Relaxed surfaces of Si2TaW5 (Pmma)

Miller indices refer to the conventional cell with roughly a = 4.5 Å, b = 4.5 Å, c = 11.9 Å. A slab's termination, or an adsorbate's site, needn't be the most stable one. Unless it was free, the lattice is the bulk crystal's, which may come from another functional.

A (001) slab (4 Si, 2 Ta and 10 W atoms), relaxed in r2SCAN:
16
Lattice="4.5269 0 0 0 4.5263 0 0 0 25.4269" pbc="T T F"
Si 3.395 0 7.591
Si 1.132 2.263 7.621
Ta 3.395 2.263 8.728
W 1.132 0 8.856
W 3.395 0 10.355
W 1.132 2.263 10.379
W 3.395 2.263 11.936
W 1.132 0 11.971
W 3.395 0 13.456
W 1.132 2.263 13.491
W 3.395 2.263 15.048
W 1.132 0 15.072
W 3.395 0 16.571
Ta 1.132 2.263 16.699
Si 1.132 0 17.836
Si 3.395 2.263 17.806
